Relaxed structures from a DFT study of CF2 adsorbed on Si(100)-(2×1), with one NH2 and one H on each dimer, and every NH2 on the same side of the row

They can include metastable forms and reference structures, such as a clean host or a free molecule. Learned potentials proposed many of the starting structures, and made any amorphous part.

A slab (CF2H28N4Si56), relaxed in r2SCAN+rVV10 with the first 32 atoms held:
91
Lattice="10.8715 0 0 0 10.8715 0 0 0 28" pbc="T T F"
H 0.806 0.806 5.006
H 6.239 0.804 5
H 1.912 1.912 5.006
H 7.35 1.914 5
H 3.524 3.524 5.006
H 8.957 3.522 5
H 4.63 4.63 5.006
H 10.068 4.632 5
H 0.804 6.239 5
H 6.242 6.242 5.006
H 7.348 7.348 5.006
H 1.914 7.35 5
H 3.522 8.957 5
H 8.959 8.959 5.006
H 4.632 10.068 5
H 10.066 10.066 5.006
Si 0 0 5.928
Si 5.436 0 5.928
Si 2.718 2.718 5.928
Si 8.154 2.718 5.928
Si 0 5.436 5.928
Si 5.436 5.436 5.928
Si 2.718 8.154 5.928
Si 8.154 8.154 5.928
Si 4.077 1.359 7.287
Si 9.513 1.359 7.287
Si 1.359 4.077 7.287
Si 6.795 4.077 7.287
Si 4.077 6.795 7.287
Si 9.513 6.795 7.287
Si 1.359 9.513 7.287
Si 6.795 9.513 7.287
Si 8.127 0.024 8.644
Si 5.446 2.701 8.648
Si 10.849 2.742 8.643
Si 8.176 5.417 8.64
Si 2.697 5.455 8.649
Si 0.025 8.123 8.64
Si 5.414 8.178 8.646
Si 2.748 10.851 8.638
Si 1.382 1.373 9.91
Si 4.071 4.078 9.944
Si 6.791 6.79 9.921
Si 9.512 9.504 9.907
Si 6.783 1.361 10.079
Si 9.507 4.08 10.077
Si 1.356 6.788 10.086
Si 4.081 9.521 10.083
Si 8.154 8.149 11.237
Si 0.03 10.858 11.189
Si 2.708 2.724 11.277
Si 5.452 5.426 11.254
Si 5.428 0.013 11.498
Si 8.135 2.728 11.465
Si 0.003 5.418 11.489
Si 2.732 8.146 11.469
Si 9.597 1.286 12.628
Si 4.163 6.73 12.721
Si 9.429 6.846 12.719
Si 6.848 9.427 12.727
Si 1.303 9.584 12.701
Si 4.007 1.444 12.767
Si 1.414 4.006 12.785
Si 6.723 4.133 12.761
Si 8.712 10.349 13.801
Si 2.204 0.497 13.947
Si 10.389 8.636 13.908
Si 0.455 2.161 13.954
Si 4.926 3.239 13.982
Si 3.241 4.958 13.972
Si 7.639 5.939 13.956
Si 5.937 7.662 13.996
H 10.737 8.314 15.33
H 2.543 0.11 15.353
F 6.147 0.385 15.426
C 7.296 1.216 15.351
H 5.207 2.951 15.415
H 8.04 5.576 15.351
N 8.399 0.144 15.506
N 10.664 2.298 15.582
N 3.013 5.474 15.626
N 5.613 8.188 15.611
H 9.863 2.915 15.674
H 9.246 0.66 15.797
H 2.31 6.176 15.813
H 5.406 9.167 15.76
H 5.033 7.596 16.19
H 8.155 10.326 16.229
H 0.444 2.5 16.331
H 2.982 4.761 16.341
F 7.314 1.799 16.619

A slab (CF2H28N4Si56), relaxed in r2SCAN+rVV10 with the first 32 atoms held:
91
Lattice="10.8715 0 0 0 10.8715 0 0 0 28" pbc="T T F"
H 0.806 0.806 5.006
H 6.239 0.804 5
H 1.912 1.912 5.006
H 7.35 1.914 5
H 3.524 3.524 5.006
H 8.957 3.522 5
H 4.63 4.63 5.006
H 10.068 4.632 5
H 0.804 6.239 5
H 6.242 6.242 5.006
H 7.348 7.348 5.006
H 1.914 7.35 5
H 3.522 8.957 5
H 8.959 8.959 5.006
H 4.632 10.068 5
H 10.066 10.066 5.006
Si 0 0 5.928
Si 5.436 0 5.928
Si 2.718 2.718 5.928
Si 8.154 2.718 5.928
Si 0 5.436 5.928
Si 5.436 5.436 5.928
Si 2.718 8.154 5.928
Si 8.154 8.154 5.928
Si 4.077 1.359 7.287
Si 9.513 1.359 7.287
Si 1.359 4.077 7.287
Si 6.795 4.077 7.287
Si 4.077 6.795 7.287
Si 9.513 6.795 7.287
Si 1.359 9.513 7.287
Si 6.795 9.513 7.287
Si 8.131 0.023 8.641
Si 5.451 2.699 8.644
Si 10.851 2.741 8.646
Si 8.177 5.415 8.644
Si 2.695 5.459 8.644
Si 0.025 8.129 8.641
Si 5.413 8.177 8.645
Si 2.742 10.85 8.646
Si 1.366 1.363 9.925
Si 4.072 4.08 9.928
Si 6.794 6.795 9.922
Si 9.512 9.507 9.912
Si 6.786 1.355 10.071
Si 9.519 4.084 10.081
Si 1.363 6.797 10.081
Si 4.074 9.509 10.085
Si 5.436 5.439 11.244
Si 8.159 8.152 11.238
Si 0.008 10.856 11.224
Si 2.717 2.723 11.258
Si 8.148 2.716 11.455
Si 0.014 5.438 11.485
Si 2.73 8.138 11.49
Si 5.444 10.858 11.48
Si 9.577 1.281 12.679
Si 4.023 1.426 12.728
Si 6.733 4.144 12.713
Si 9.448 6.866 12.724
Si 6.881 9.439 12.732
Si 1.287 9.57 12.726
Si 1.444 4.026 12.756
Si 4.173 6.728 12.754
Si 2.167 0.552 13.871
Si 0.44 2.247 13.925
Si 4.954 3.213 13.94
Si 7.664 5.925 13.934
Si 10.353 8.669 13.944
Si 3.266 4.934 13.992
Si 5.986 7.652 13.987
Si 8.665 10.399 13.959
H 5.349 2.846 15.336
H 8.037 5.546 15.332
H 10.729 8.297 15.347
N 10.725 2.639 15.507
N 8.367 0.068 15.596
N 5.765 8.115 15.647
C 2.504 0.223 15.746
H 7.766 0.881 15.672
N 3.039 5.376 15.66
H 5.186 8.928 15.809
H 2.402 6.129 15.883
H 10.139 1.946 15.958
F 3.515 10.172 15.963
H 0.474 3.074 16.175
H 8.009 10.226 16.221
H 2.958 4.635 16.342
H 5.461 7.373 16.267
H 1.632 10.736 16.306
F 2.92 1.391 16.362

A slab (CF2H28N4Si56), relaxed in r2SCAN+rVV10 with the first 32 atoms held:
91
Lattice="10.8715 0 0 0 10.8715 0 0 0 28" pbc="T T F"
H 0.806 0.806 5.006
H 6.239 0.804 5
H 1.912 1.912 5.006
H 7.35 1.914 5
H 3.524 3.524 5.006
H 8.957 3.522 5
H 4.63 4.63 5.006
H 10.068 4.632 5
H 0.804 6.239 5
H 6.242 6.242 5.006
H 7.348 7.348 5.006
H 1.914 7.35 5
H 3.522 8.957 5
H 8.959 8.959 5.006
H 4.632 10.068 5
H 10.066 10.066 5.006
Si 0 0 5.928
Si 5.436 0 5.928
Si 2.718 2.718 5.928
Si 8.154 2.718 5.928
Si 0 5.436 5.928
Si 5.436 5.436 5.928
Si 2.718 8.154 5.928
Si 8.154 8.154 5.928
Si 4.077 1.359 7.287
Si 9.513 1.359 7.287
Si 1.359 4.077 7.287
Si 6.795 4.077 7.287
Si 4.077 6.795 7.287
Si 9.513 6.795 7.287
Si 1.359 9.513 7.287
Si 6.795 9.513 7.287
Si 8.142 0.019 8.644
Si 5.467 2.694 8.625
Si 10.847 2.739 8.646
Si 8.16 5.419 8.642
Si 2.695 5.459 8.641
Si 5.411 8.175 8.649
Si 2.74 10.84 8.644
Si 0.019 8.15 8.659
Si 1.39 1.384 9.918
Si 4.119 4.095 9.891
Si 6.783 6.791 9.937
Si 9.528 9.554 9.966
Si 6.785 1.34 10.059
Si 9.486 4.069 10.069
Si 1.358 6.8 10.079
Si 4.053 9.487 10.089
Si 2.793 2.727 11.197
Si 8.165 8.144 11.238
Si 0.052 0.065 11.296
Si 5.402 5.456 11.273
Si 10.847 5.427 11.441
Si 8.088 2.736 11.47
Si 2.746 8.088 11.517
Si 5.44 10.845 11.454
Si 1.516 4.069 12.59
Si 9.407 1.208 12.708
Si 4.068 1.439 12.703
Si 9.427 6.834 12.729
Si 6.8 9.362 12.708
Si 1.291 9.547 12.725
Si 6.657 4.141 12.757
Si 4.062 6.583 12.834
Si 2.352 0.39 13.924
Si 7.616 5.932 13.942
Si 10.352 8.627 13.937
Si 8.574 10.252 13.932
Si 4.89 3.213 14.024
Si 5.872 7.608 13.954
Si 1.077 2.366 14.096
N 10.122 2.093 14.255
H 9.675 3.007 14.357
Si 3.015 4.797 14.36
H 9.798 1.52 15.056
H 5.418 2.683 15.326
H 8.016 5.559 15.337
H 2.8 10.87 15.298
H 10.707 8.293 15.352
C 1.858 3.487 15.468
H 3.198 6.936 15.486
N 8.4 0.037 15.559
N 2.961 5.968 15.636
N 5.655 8.161 15.595
H 7.558 0.578 15.724
H 5.179 9.041 15.738
F 0.784 4.212 16.041
H 5.331 7.483 16.273
H 8.483 10.232 16.309
H 2.347 5.834 16.426
F 2.462 2.862 16.539

A slab (CF2H28N4Si56), relaxed in r2SCAN+rVV10 with the first 32 atoms held:
91
Lattice="10.8715 0 0 0 10.8715 0 0 0 28" pbc="T T F"
H 0.806 0.806 5.006
H 6.239 0.804 5
H 1.912 1.912 5.006
H 7.35 1.914 5
H 3.524 3.524 5.006
H 8.957 3.522 5
H 4.63 4.63 5.006
H 10.068 4.632 5
H 0.804 6.239 5
H 6.242 6.242 5.006
H 7.348 7.348 5.006
H 1.914 7.35 5
H 3.522 8.957 5
H 8.959 8.959 5.006
H 4.632 10.068 5
H 10.066 10.066 5.006
Si 0 0 5.928
Si 5.436 0 5.928
Si 2.718 2.718 5.928
Si 8.154 2.718 5.928
Si 0 5.436 5.928
Si 5.436 5.436 5.928
Si 2.718 8.154 5.928
Si 8.154 8.154 5.928
Si 4.077 1.359 7.287
Si 9.513 1.359 7.287
Si 1.359 4.077 7.287
Si 6.795 4.077 7.287
Si 4.077 6.795 7.287
Si 9.513 6.795 7.287
Si 1.359 9.513 7.287
Si 6.795 9.513 7.287
Si 8.131 0.023 8.645
Si 5.457 2.696 8.644
Si 10.85 2.741 8.643
Si 8.178 5.415 8.643
Si 2.695 5.459 8.645
Si 0.022 8.131 8.645
Si 5.413 8.177 8.641
Si 2.74 10.85 8.643
Si 1.362 1.363 9.921
Si 4.076 4.077 9.922
Si 6.794 6.796 9.917
Si 9.513 9.512 9.924
Si 6.793 1.359 10.081
Si 9.519 4.081 10.079
Si 1.357 6.794 10.084
Si 4.074 9.508 10.078
Si 0.006 0 11.238
Si 2.717 2.721 11.246
Si 5.44 5.434 11.235
Si 8.151 8.152 11.241
Si 8.162 2.719 11.469
Si 0.013 5.426 11.489
Si 2.729 8.139 11.481
Si 5.436 10.861 11.474
Si 9.605 1.309 12.717
Si 4.006 1.419 12.718
Si 6.736 4.15 12.715
Si 4.172 6.724 12.733
Si 9.431 6.849 12.723
Si 6.873 9.449 12.731
Si 1.305 9.584 12.722
Si 1.46 4.02 12.754
Si 2.204 0.515 13.943
Si 4.952 3.204 13.92
Si 10.335 8.684 13.874
Si 8.664 10.412 13.948
Si 0.51 2.245 13.979
Si 3.279 4.935 13.989
Si 7.638 5.94 13.954
Si 5.951 7.673 13.98
H 2.59 0.133 15.34
H 5.331 2.827 15.32
H 8.019 5.541 15.343
N 0.175 2.73 15.612
N 5.617 8.166 15.614
N 8.429 10.862 15.616
N 3.082 5.373 15.66
C 10.696 8.247 15.724
H 5.156 9.058 15.733
H 7.886 0.828 15.784
H 10.731 3.678 15.766
F 0.572 7.079 15.827
H 2.43 6.122 15.856
H 10.517 2.089 16.188
H 5.168 7.475 16.203
H 8.102 10.123 16.229
H 2.894 4.606 16.295
H 0.358 9.012 16.298
F 9.514 7.993 16.387

A slab (CF2H28N4Si56), relaxed in r2SCAN+rVV10 with the first 32 atoms held:
91
Lattice="10.8715 0 0 0 10.8715 0 0 0 28" pbc="T T F"
H 0.806 0.806 5.006
H 6.239 0.804 5
H 1.912 1.912 5.006
H 7.35 1.914 5
H 3.524 3.524 5.006
H 8.957 3.522 5
H 4.63 4.63 5.006
H 10.068 4.632 5
H 0.804 6.239 5
H 6.242 6.242 5.006
H 7.348 7.348 5.006
H 1.914 7.35 5
H 3.522 8.957 5
H 8.959 8.959 5.006
H 4.632 10.068 5
H 10.066 10.066 5.006
Si 0 0 5.928
Si 5.436 0 5.928
Si 2.718 2.718 5.928
Si 8.154 2.718 5.928
Si 0 5.436 5.928
Si 5.436 5.436 5.928
Si 2.718 8.154 5.928
Si 8.154 8.154 5.928
Si 4.077 1.359 7.287
Si 9.513 1.359 7.287
Si 1.359 4.077 7.287
Si 6.795 4.077 7.287
Si 4.077 6.795 7.287
Si 9.513 6.795 7.287
Si 1.359 9.513 7.287
Si 6.795 9.513 7.287
Si 8.132 0.024 8.644
Si 5.457 2.699 8.644
Si 10.848 2.742 8.644
Si 8.174 5.415 8.644
Si 2.695 5.46 8.644
Si 0.024 8.132 8.643
Si 5.413 8.176 8.645
Si 2.742 10.845 8.642
Si 1.358 1.354 9.913
Si 4.078 4.082 9.923
Si 6.793 6.795 9.924
Si 9.515 9.512 9.918
Si 6.795 1.362 10.079
Si 9.511 4.08 10.082
Si 1.36 6.797 10.083
Si 4.075 9.508 10.084
Si 2.722 2.708 11.227
Si 8.162 8.149 11.236
Si 0.009 10.864 11.236
Si 5.433 5.441 11.251
Si 8.157 2.717 11.481
Si 0.001 5.438 11.481
Si 2.724 8.142 11.49
Si 5.446 10.864 11.472
Si 9.6 1.289 12.717
Si 4.002 1.414 12.712
Si 1.429 3.99 12.709
Si 6.732 4.158 12.73
Si 9.44 6.866 12.735
Si 6.889 9.448 12.717
Si 1.293 9.58 12.728
Si 4.165 6.734 12.757
Si 2.205 0.512 13.933
Si 4.941 3.203 13.922
Si 3.221 4.906 13.934
Si 10.363 8.666 13.944
Si 0.487 2.233 13.971
Si 7.644 5.95 13.958
Si 5.965 7.691 13.984
Si 8.672 10.394 13.969
H 2.597 0.137 15.329
H 5.32 2.806 15.317
H 10.741 8.288 15.343
H 8.02 5.569 15.354
N 10.814 2.743 15.532
N 8.369 0.048 15.603
N 2.664 5.208 15.58
N 5.69 8.251 15.605
H 7.824 0.895 15.704
H 1.829 5.77 15.707
H 5.228 9.147 15.692
H 10.288 2.065 16.07
H 0.594 3.236 16.128
H 8.008 10.219 16.238
H 5.278 7.606 16.267
H 4.262 4.43 16.633
C 3.39 5.074 16.749
F 3.844 6.296 17.248
F 2.603 4.585 17.762

A slab (CF2H28N4Si56), relaxed in r2SCAN+rVV10 with the first 32 atoms held:
91
Lattice="10.8715 0 0 0 10.8715 0 0 0 28" pbc="T T F"
H 0.806 0.806 5.006
H 6.239 0.804 5
H 1.912 1.912 5.006
H 7.35 1.914 5
H 3.524 3.524 5.006
H 8.957 3.522 5
H 4.63 4.63 5.006
H 10.068 4.632 5
H 0.804 6.239 5
H 6.242 6.242 5.006
H 7.348 7.348 5.006
H 1.914 7.35 5
H 3.522 8.957 5
H 8.959 8.959 5.006
H 4.632 10.068 5
H 10.066 10.066 5.006
Si 0 0 5.928
Si 5.436 0 5.928
Si 2.718 2.718 5.928
Si 8.154 2.718 5.928
Si 0 5.436 5.928
Si 5.436 5.436 5.928
Si 2.718 8.154 5.928
Si 8.154 8.154 5.928
Si 4.077 1.359 7.287
Si 9.513 1.359 7.287
Si 1.359 4.077 7.287
Si 6.795 4.077 7.287
Si 4.077 6.795 7.287
Si 9.513 6.795 7.287
Si 1.359 9.513 7.287
Si 6.795 9.513 7.287
Si 8.13 0.023 8.644
Si 5.454 2.696 8.645
Si 10.849 2.742 8.646
Si 8.181 5.413 8.641
Si 2.695 5.458 8.645
Si 0.023 8.127 8.642
Si 5.413 8.178 8.644
Si 2.74 10.854 8.644
Si 1.362 1.365 9.925
Si 4.071 4.075 9.926
Si 6.803 6.798 9.914
Si 9.512 9.508 9.915
Si 6.791 1.359 10.08
Si 9.513 4.079 10.084
Si 1.356 6.789 10.083
Si 4.077 9.518 10.079
Si 5.456 5.428 11.224
Si 8.158 8.153 11.242
Si 0.009 10.858 11.225
Si 2.713 2.723 11.261
Si 8.157 2.711 11.475
Si 0.002 5.431 11.494
Si 2.72 8.15 11.47
Si 5.44 10.868 11.484
Si 9.603 1.283 12.699
Si 4.005 1.426 12.734
Si 6.729 4.145 12.727
Si 4.188 6.74 12.691
Si 9.442 6.868 12.733
Si 6.885 9.451 12.733
Si 1.289 9.576 12.722
Si 1.426 4.008 12.767
Si 2.204 0.5 13.936
Si 4.925 3.229 13.941
Si 3.25 4.977 13.923
Si 7.65 5.938 13.944
Si 10.366 8.661 13.947
Si 0.489 2.208 13.984
Si 5.965 7.666 13.972
Si 8.683 10.393 13.965
H 2.582 0.117 15.334
H 5.293 2.873 15.349
H 8.02 5.563 15.345
H 10.746 8.29 15.345
N 2.93 5.629 15.527
N 8.401 0.046 15.604
N 0.089 2.596 15.621
H 2.926 6.638 15.62
N 5.664 8.149 15.614
H 7.848 0.887 15.715
H 5.12 8.984 15.782
H 10.678 3.537 15.857
H 10.41 1.914 16.129
H 8.06 10.214 16.247
H 5.436 7.44 16.297
F 0.829 5.382 16.448
H 2.202 3.918 16.452
C 2.175 5.008 16.511
F 2.569 5.409 17.758

A slab (H28N4Si56), relaxed in r2SCAN+rVV10 with the first 32 atoms held:
88
Lattice="10.8715 0 0 0 10.8715 0 0 0 28" pbc="T T F"
H 0.806 0.806 5.006
H 6.239 0.804 5
H 1.912 1.912 5.006
H 7.35 1.914 5
H 3.524 3.524 5.006
H 8.957 3.522 5
H 4.63 4.63 5.006
H 10.068 4.632 5
H 0.804 6.239 5
H 6.242 6.242 5.006
H 7.348 7.348 5.006
H 1.914 7.35 5
H 3.522 8.957 5
H 8.959 8.959 5.006
H 4.632 10.068 5
H 10.066 10.066 5.006
Si 0 0 5.928
Si 5.436 0 5.928
Si 2.718 2.718 5.928
Si 8.154 2.718 5.928
Si 0 5.436 5.928
Si 5.436 5.436 5.928
Si 2.718 8.154 5.928
Si 8.154 8.154 5.928
Si 4.077 1.359 7.287
Si 9.513 1.359 7.287
Si 1.359 4.077 7.287
Si 6.795 4.077 7.287
Si 4.077 6.795 7.287
Si 9.513 6.795 7.287
Si 1.359 9.513 7.287
Si 6.795 9.513 7.287
Si 8.13 0.024 8.644
Si 5.455 2.697 8.644
Si 10.849 2.741 8.644
Si 8.178 5.413 8.642
Si 2.695 5.459 8.645
Si 0.024 8.128 8.642
Si 5.413 8.177 8.643
Si 2.74 10.852 8.644
Si 1.361 1.364 9.923
Si 4.073 4.076 9.925
Si 6.796 6.795 9.917
Si 9.513 9.51 9.915
Si 6.792 1.362 10.081
Si 9.515 4.079 10.082
Si 1.356 6.791 10.084
Si 4.076 9.514 10.079
Si 5.443 5.432 11.234
Si 8.162 8.146 11.235
Si 0.008 10.862 11.23
Si 2.712 2.723 11.253
Si 8.156 2.719 11.477
Si 0.009 5.423 11.49
Si 2.724 8.148 11.474
Si 5.436 10.87 11.479
Si 9.586 1.277 12.708
Si 4.007 1.431 12.731
Si 6.727 4.15 12.729
Si 4.166 6.729 12.717
Si 9.446 6.862 12.726
Si 6.878 9.441 12.715
Si 1.289 9.573 12.721
Si 1.435 4.003 12.762
Si 2.21 0.5 13.935
Si 4.934 3.224 13.943
Si 7.643 5.95 13.941
Si 10.355 8.668 13.928
Si 0.484 2.188 13.967
Si 3.251 4.953 13.967
Si 5.948 7.675 13.964
Si 8.639 10.391 13.959
H 2.581 0.127 15.34
H 5.299 2.859 15.348
H 8.019 5.572 15.341
H 10.738 8.292 15.328
N 8.114 0.055 15.52
N 10.815 2.425 15.615
N 3.008 5.468 15.62
N 5.628 8.205 15.596
H 5.124 9.08 15.676
H 10.064 3.09 15.751
H 2.35 6.223 15.77
H 8.783 0.588 16.062
H 7.633 10.252 16.1
H 5.182 7.519 16.194
H 0.651 2.577 16.321
H 2.855 4.751 16.315
